Relaxed structures: P-62m TaN(10-10) on Pnma Cr3C(010)

3 cells of TaN(10-10) on 2 of Cr3C(010), with [1-210] along [100]; the film is strained by +2.6% and −0.1% in the plane and −0.6% along its normal. The learned potential PET-MAD placed the film on the substrate, for up to three pairs of terminations. DFT then relaxed up to 6 Å on each side of the interface, with the rest of the substrate held and the rest of the film rigid, and the same atoms of each slab alone.

The interface (16 C, 48 Cr, 27 N and 27 Ta atoms), relaxed in r2SCAN+rVV10:
118
Lattice="0 5.187 0 -8.9398 0 0 0 0 40.32" pbc="T T F"
C -6.895 0.693 7.434
C -2.425 0.693 7.434
Cr -6.059 2.507 7.409
Cr -1.589 2.507 7.409
C -8.753 3.287 7.434
C -4.283 3.287 7.434
Cr -5.119 5.1 7.405
Cr -0.649 5.1 7.405
Cr -8.255 1.655 8.423
Cr -3.785 1.655 8.423
Cr -7.392 4.248 8.422
Cr -2.922 4.248 8.422
Cr -5.992 0.909 9.302
Cr -1.522 0.909 9.302
Cr -5.18 3.505 9.304
Cr -0.711 3.505 9.304
Cr -8.232 0.158 10.502
Cr -3.762 0.158 10.502
C -4.761 1.926 10.538
C -0.291 1.926 10.538
Cr -7.412 2.753 10.501
Cr -2.942 2.753 10.501
C -6.411 4.521 10.54
C -1.941 4.521 10.54
Cr -5.991 0.904 11.807
Cr -1.521 0.904 11.807
Cr -5.184 3.497 11.807
Cr -0.714 3.497 11.807
Cr -8.226 1.69 12.534
Cr -3.756 1.69 12.534
Cr -7.419 4.283 12.534
Cr -2.949 4.283 12.534
C -7.023 0.654 13.81
C -2.553 0.654 13.81
Cr -6.016 2.464 13.81
Cr -1.546 2.464 13.81
C -8.622 3.247 13.81
C -4.152 3.247 13.81
Cr -5.159 5.058 13.81
Cr -0.689 5.058 13.81
Cr -8.233 1.673 15.08
Cr -3.756 1.688 15.07
Cr -7.42 4.274 15.074
Cr -2.936 4.291 15.079
Cr -6.004 0.918 15.811
Cr -5.173 3.546 15.813
Cr -1.515 0.934 15.863
Cr -0.683 3.499 15.855
C -1.972 4.516 16.996
Cr -8.133 0.139 17.12
Cr -3.887 0.202 17.105
C -0.167 1.922 17.065
C -4.904 2.013 17.087
Cr -7.214 2.684 17.096
Cr -3.025 2.754 17.084
C -6.197 4.619 17.185
Cr -1.508 0.929 18.287
Cr -0.713 3.475 18.351
Cr -5.894 0.967 18.497
Cr -5.138 3.472 18.461
Cr -7.4 4.058 18.888
Cr -2.865 4.316 18.853
Cr -8.449 1.662 19.238
Cr -3.205 1.883 19.418
N -8.754 3.493 20.282
N -5.894 3.645 20.347
N -2.836 3.504 20.546
Ta -4.378 5.02 20.861
Ta -1.299 5.008 20.855
Ta -7.317 5.105 20.995
Ta -8.805 2.435 22.136
Ta -5.821 2.49 22.088
Ta -2.839 2.408 22.214
N -2.829 0.367 22.319
N -8.827 0.412 22.378
N -5.798 0.465 22.357
Ta -7.306 5.024 23.816
Ta -4.327 5.023 23.787
Ta -1.354 5.018 23.797
N -8.794 3.421 23.98
N -5.82 3.423 23.953
N -2.843 3.43 24.012
N -8.8 0.856 25.008
N -5.814 0.859 25.004
N -2.841 0.858 25
Ta -7.308 2.428 25.229
Ta -4.33 2.43 25.237
Ta -1.348 2.426 25.238
N -8.798 2.977 26.736
N -5.818 2.977 26.736
N -2.838 2.977 26.736
Ta -8.798 5.014 26.736
Ta -5.819 5.014 26.736
Ta -2.838 5.014 26.736
Ta -7.308 2.418 28.238
Ta -4.328 2.418 28.238
Ta -1.348 2.418 28.238
N -8.797 0.842 28.477
N -5.817 0.842 28.477
N -2.837 0.842 28.477
N -8.798 3.418 29.498
N -5.818 3.418 29.498
N -2.838 3.418 29.498
Ta -7.307 5.014 29.7
Ta -4.327 5.014 29.7
Ta -1.347 5.014 29.7
N -8.794 0.389 31.195
N -5.814 0.389 31.195
N -2.834 0.389 31.195
Ta -8.798 2.406 31.285
Ta -5.818 2.406 31.285
Ta -2.838 2.406 31.285
Ta -7.304 4.797 32.538
Ta -4.324 4.797 32.538
Ta -1.344 4.797 32.538
N -8.794 3.524 32.941
N -5.814 3.524 32.941
N -2.834 3.524 32.941

The strained slab of P-62m TaN(10-10) alone (27 N and 27 Ta atoms), relaxed in r2SCAN+rVV10:
54
Lattice="0 5.187 0 -8.9398 0 0 0 0 25.6" pbc="T T F"
N -8.761 3.616 6.515
N -5.781 3.616 6.515
N -2.801 3.616 6.515
Ta -7.271 4.756 7.023
Ta -4.291 4.756 7.023
Ta -1.311 4.756 7.023
Ta -8.761 2.362 8.209
Ta -5.781 2.362 8.209
Ta -2.802 2.362 8.209
N -8.761 0.347 8.406
N -5.782 0.347 8.406
N -2.802 0.347 8.406
Ta -7.272 4.935 9.854
Ta -4.292 4.935 9.854
Ta -1.312 4.935 9.854
N -8.761 3.31 10.03
N -5.781 3.31 10.03
N -2.802 3.31 10.03
N -8.761 0.762 11.059
N -5.782 0.762 11.059
N -2.802 0.762 11.059
Ta -7.271 2.328 11.299
Ta -4.292 2.328 11.299
Ta -1.312 2.328 11.299
N -8.761 2.88 12.795
N -5.781 2.88 12.795
N -2.801 2.88 12.795
Ta -8.762 4.917 12.795
Ta -5.782 4.917 12.795
Ta -2.802 4.917 12.795
Ta -7.271 2.321 14.297
Ta -4.292 2.321 14.297
Ta -1.312 2.321 14.297
N -8.761 0.745 14.536
N -5.781 0.745 14.536
N -2.801 0.745 14.536
N -8.761 3.321 15.557
N -5.781 3.321 15.557
N -2.801 3.321 15.557
Ta -7.27 4.916 15.759
Ta -4.29 4.916 15.759
Ta -1.31 4.916 15.759
N -8.758 0.292 17.254
N -5.778 0.292 17.254
N -2.798 0.292 17.254
Ta -8.761 2.309 17.344
Ta -5.781 2.309 17.344
Ta -2.801 2.309 17.344
Ta -7.267 4.699 18.597
Ta -4.287 4.699 18.597
Ta -1.307 4.699 18.597
N -8.757 3.426 19
N -5.777 3.426 19
N -2.797 3.426 19

The interface (16 C, 48 Cr, 27 N and 27 Ta atoms), relaxed in r2SCAN+rVV10:
118
Lattice="0 5.187 0 -8.9398 0 0 0 0 38.4" pbc="T T F"
C -6.895 0.693 6.838
C -2.425 0.693 6.838
Cr -6.059 2.507 6.813
Cr -1.589 2.507 6.813
C -8.753 3.287 6.838
C -4.283 3.287 6.838
Cr -5.119 5.1 6.809
Cr -0.649 5.1 6.809
Cr -8.255 1.655 7.827
Cr -3.785 1.655 7.827
Cr -7.392 4.248 7.826
Cr -2.922 4.248 7.826
Cr -5.992 0.909 8.706
Cr -1.522 0.909 8.706
Cr -5.18 3.505 8.708
Cr -0.711 3.505 8.708
Cr -8.232 0.158 9.906
Cr -3.762 0.158 9.906
C -4.761 1.926 9.942
C -0.291 1.926 9.942
Cr -7.412 2.753 9.905
Cr -2.942 2.753 9.905
C -6.411 4.521 9.944
C -1.941 4.521 9.944
Cr -5.991 0.904 11.211
Cr -1.521 0.904 11.211
Cr -5.184 3.497 11.211
Cr -0.714 3.497 11.211
Cr -8.226 1.69 11.938
Cr -3.756 1.69 11.938
Cr -7.419 4.283 11.938
Cr -2.949 4.283 11.938
C -7.023 0.654 13.214
C -2.553 0.654 13.214
Cr -6.016 2.464 13.214
Cr -1.546 2.464 13.214
C -8.622 3.247 13.214
C -4.152 3.247 13.214
Cr -5.159 5.058 13.214
Cr -0.689 5.058 13.214
Cr -8.213 1.705 14.482
Cr -3.768 1.68 14.49
Cr -7.406 4.273 14.481
Cr -2.939 4.27 14.478
Cr -1.523 0.922 15.187
Cr -5.174 3.514 15.239
Cr -0.719 3.525 15.209
Cr -5.993 0.889 15.294
C -0.396 1.999 16.437
Cr -8.345 0.128 16.455
Cr -3.713 0.134 16.453
C -4.725 1.898 16.487
Cr -7.397 2.691 16.503
Cr -2.865 2.743 16.522
C -6.518 4.519 16.497
C -1.854 4.566 16.515
Cr -5.177 3.517 17.597
Cr -1.564 0.941 17.77
Cr -0.675 3.548 17.832
Cr -5.737 0.703 17.951
Cr -8.399 1.53 18.267
Cr -3.726 1.646 18.47
Cr -3.096 4.342 18.577
Cr -7.493 4.505 18.629
N -2.307 0.749 19.67
N -5.159 1.061 19.927
N -8.021 0.781 19.995
Ta -1.983 2.799 20.1
Ta -5.218 3.049 20.061
Ta -8.078 2.873 20.323
Ta -3.622 0.404 21.343
Ta -6.573 0.431 21.448
Ta -0.63 0.367 21.443
N -2.104 4.028 21.758
N -5.087 4.093 21.797
N -8.091 4.088 21.91
N -2.124 1.421 22.64
N -8.091 1.447 22.693
N -5.087 1.456 22.685
Ta -6.576 3.017 23.018
Ta -3.601 3.008 22.951
Ta -0.643 2.999 23.016
Ta -8.084 0.407 24.445
Ta -5.089 0.417 24.439
Ta -2.128 0.412 24.428
N -8.082 3.556 24.492
N -5.081 3.567 24.472
N -2.133 3.558 24.466
Ta -6.59 2.99 25.945
Ta -3.61 2.99 25.945
Ta -0.63 2.99 25.945
N -8.079 1.418 26.212
N -5.099 1.418 26.212
N -2.119 1.418 26.212
N -8.079 4.012 27.167
N -5.099 4.012 27.167
N -2.119 4.012 27.167
Ta -6.589 0.4 27.445
Ta -3.609 0.4 27.445
Ta -0.629 0.4 27.445
N -8.076 0.951 28.947
N -5.097 0.951 28.947
N -2.117 0.951 28.947
Ta -8.079 2.992 28.913
Ta -5.099 2.992 28.913
Ta -2.119 2.992 28.913
Ta -6.587 0.347 30.43
Ta -3.607 0.347 30.43
Ta -0.627 0.347 30.43
N -8.078 3.959 30.777
N -5.098 3.959 30.777
N -2.118 3.959 30.777
N -8.075 1.329 31.711
N -5.095 1.329 31.711
N -2.115 1.329 31.711
Ta -6.59 2.757 31.66
Ta -3.61 2.757 31.66
Ta -0.63 2.757 31.66

The strained slab of P-62m TaN(10-10) alone (27 N and 27 Ta atoms), relaxed in r2SCAN+rVV10:
54
Lattice="0 5.187 0 -8.9398 0 0 0 0 25.6" pbc="T T F"
Ta -8.157 2.819 6.983
Ta -5.177 2.819 6.983
Ta -2.197 2.819 6.983
N -8.157 0.909 7.061
N -5.177 0.909 7.062
N -2.197 0.909 7.061
Ta -6.667 0.347 8.415
Ta -3.687 0.347 8.415
Ta -0.707 0.347 8.415
N -8.157 3.895 8.673
N -5.177 3.895 8.673
N -2.197 3.895 8.673
N -8.157 1.333 9.707
N -5.177 1.333 9.707
N -2.197 1.333 9.708
Ta -6.667 2.899 9.931
Ta -3.687 2.899 9.931
Ta -0.707 2.899 9.931
Ta -8.157 0.311 11.437
Ta -5.177 0.311 11.437
Ta -2.197 0.311 11.437
N -8.157 3.465 11.426
N -5.177 3.465 11.426
N -2.197 3.465 11.426
Ta -6.667 2.911 12.913
Ta -3.687 2.911 12.913
Ta -0.707 2.911 12.913
N -8.157 1.34 13.181
N -5.177 1.34 13.181
N -2.197 1.34 13.181
N -8.157 3.933 14.136
N -5.177 3.933 14.136
N -2.197 3.933 14.136
Ta -6.666 0.321 14.413
Ta -3.687 0.321 14.413
Ta -0.707 0.321 14.413
N -8.154 0.872 15.915
N -5.174 0.872 15.915
N -2.194 0.872 15.915
Ta -8.156 2.913 15.882
Ta -5.176 2.913 15.882
Ta -2.197 2.913 15.882
Ta -6.664 0.268 17.398
Ta -3.685 0.268 17.398
Ta -0.705 0.268 17.398
N -8.155 3.88 17.746
N -5.175 3.88 17.746
N -2.195 3.88 17.746
Ta -6.667 2.678 18.628
Ta -3.687 2.678 18.628
Ta -0.707 2.678 18.628
N -8.153 1.25 18.68
N -5.173 1.25 18.68
N -2.193 1.25 18.68

The interface (16 C, 48 Cr, 27 N and 27 Ta atoms), relaxed in r2SCAN+rVV10:
118
Lattice="0 5.187 0 -8.9398 0 0 0 0 38.4" pbc="T T F"
Cr -6.059 2.507 6.546
Cr -1.589 2.507 6.546
Cr -5.119 5.1 6.542
Cr -0.649 5.1 6.542
C -6.895 0.693 6.571
C -2.425 0.693 6.571
C -8.753 3.287 6.57
C -4.283 3.287 6.57
Cr -8.255 1.655 7.56
Cr -3.785 1.655 7.56
Cr -7.392 4.248 7.559
Cr -2.922 4.248 7.559
Cr -5.992 0.909 8.438
Cr -1.522 0.909 8.438
Cr -5.18 3.505 8.441
Cr -0.711 3.505 8.441
Cr -8.232 0.158 9.639
Cr -3.762 0.158 9.639
Cr -7.412 2.753 9.637
Cr -2.942 2.753 9.637
C -4.761 1.926 9.675
C -0.291 1.926 9.675
C -6.411 4.521 9.677
C -1.941 4.521 9.677
Cr -5.991 0.904 10.944
Cr -1.521 0.904 10.944
Cr -5.184 3.497 10.944
Cr -0.714 3.497 10.944
Cr -8.226 1.69 11.67
Cr -3.756 1.69 11.67
Cr -7.419 4.283 11.67
Cr -2.949 4.283 11.67
C -7.023 0.654 12.947
C -2.553 0.654 12.947
Cr -6.016 2.464 12.947
Cr -1.546 2.464 12.947
C -8.622 3.247 12.947
C -4.152 3.247 12.947
Cr -5.159 5.058 12.947
Cr -0.689 5.058 12.947
Cr -8.225 1.702 14.208
Cr -3.752 1.698 14.206
Cr -7.407 4.26 14.211
Cr -2.924 4.26 14.182
Cr -6.049 0.946 14.992
Cr -1.514 0.908 14.965
Cr -5.195 3.517 14.966
Cr -0.727 3.528 15.031
Cr -3.721 0.131 16.09
C -4.707 1.921 16.123
Cr -8.335 0.142 16.211
C -6.49 4.549 16.195
C -0.483 2.037 16.337
Cr -2.795 2.741 16.26
Cr -7.521 2.796 16.3
C -1.861 4.543 16.358
Cr -5.048 3.544 17.335
Cr -6.136 1.065 17.512
Cr -1.653 0.946 17.552
Cr -0.615 3.612 17.851
Cr -3.926 1.344 17.987
Cr -8.417 1.251 18.072
Cr -6.968 4.185 18.3
Cr -3.095 4.224 18.339
Ta -2.003 2.245 19.961
Ta -5.011 2.399 19.99
Ta -8.02 2.357 20.137
N -6.544 3.919 20.141
N -0.587 3.851 20.078
N -3.486 3.867 20.165
N -3.535 1.245 21.12
N -6.468 1.268 21.127
N -0.58 1.232 21.152
Ta -8.003 4.914 21.36
Ta -5.014 4.915 21.393
Ta -2.039 4.857 21.38
Ta -6.486 2.278 22.893
Ta -3.525 2.263 22.881
Ta -0.565 2.264 22.896
N -6.501 4.315 22.864
N -3.528 4.305 22.87
N -0.55 4.301 22.861
Ta -7.996 4.857 24.35
Ta -5.014 4.861 24.357
Ta -2.036 4.857 24.357
N -6.505 1.244 24.64
N -3.525 1.243 24.639
N -0.546 1.239 24.643
N -6.505 3.836 25.584
N -3.525 3.836 25.584
N -0.545 3.836 25.584
Ta -7.995 2.264 25.851
Ta -5.015 2.264 25.851
Ta -2.035 2.264 25.851
Ta -6.503 4.873 27.332
Ta -3.523 4.873 27.332
Ta -0.543 4.873 27.332
N -6.502 1.704 27.356
N -3.522 1.704 27.356
N -0.543 1.704 27.356
Ta -7.992 2.28 28.838
Ta -5.012 2.28 28.838
Ta -2.032 2.28 28.838
N -6.501 3.86 29.058
N -3.521 3.86 29.058
N -0.541 3.86 29.058
N -6.501 1.297 30.141
N -3.521 1.297 30.141
N -0.541 1.297 30.141
Ta -7.991 4.816 30.365
Ta -5.011 4.816 30.365
Ta -2.031 4.816 30.365
N -6.502 4.181 31.698
N -3.522 4.181 31.698
N -0.542 4.181 31.698
Ta -6.497 2.302 31.854
Ta -3.517 2.302 31.854
Ta -0.537 2.302 31.854

The strained slab of P-62m TaN(10-10) alone (27 N and 27 Ta atoms), relaxed in r2SCAN+rVV10:
54
Lattice="0 5.187 0 -8.9398 0 0 0 0 25.6" pbc="T T F"
Ta -7.955 2.407 6.932
Ta -4.976 2.408 6.931
Ta -1.996 2.407 6.932
N -6.465 3.84 7.041
N -3.485 3.84 7.041
N -0.505 3.84 7.041
N -6.465 1.237 7.875
N -3.485 1.237 7.875
N -0.505 1.236 7.875
Ta -7.955 4.887 8.241
Ta -4.975 4.887 8.241
Ta -1.995 4.887 8.241
Ta -6.465 2.278 9.688
Ta -3.485 2.278 9.688
Ta -0.505 2.278 9.688
N -6.465 4.314 9.724
N -3.485 4.314 9.724
N -0.505 4.314 9.724
Ta -7.955 4.885 11.211
Ta -4.975 4.885 11.211
Ta -1.995 4.885 11.211
N -6.465 1.274 11.455
N -3.485 1.274 11.455
N -0.505 1.274 11.455
N -6.465 3.861 12.417
N -3.485 3.861 12.417
N -0.505 3.861 12.417
Ta -7.955 2.29 12.684
Ta -4.975 2.29 12.684
Ta -1.995 2.29 12.684
N -6.463 1.73 14.189
N -3.483 1.73 14.189
N -0.503 1.73 14.189
Ta -6.463 4.899 14.165
Ta -3.483 4.899 14.165
Ta -0.503 4.899 14.165
Ta -7.952 2.306 15.671
Ta -4.973 2.306 15.671
Ta -1.993 2.306 15.671
N -6.462 3.886 15.891
N -3.482 3.886 15.891
N -0.502 3.886 15.891
N -6.462 1.323 16.974
N -3.482 1.323 16.974
N -0.502 1.323 16.974
Ta -7.951 4.841 17.198
Ta -4.971 4.841 17.198
Ta -1.991 4.841 17.198
N -6.462 4.207 18.531
N -3.482 4.207 18.531
N -0.502 4.207 18.531
Ta -6.457 2.328 18.687
Ta -3.478 2.328 18.687
Ta -0.498 2.328 18.687
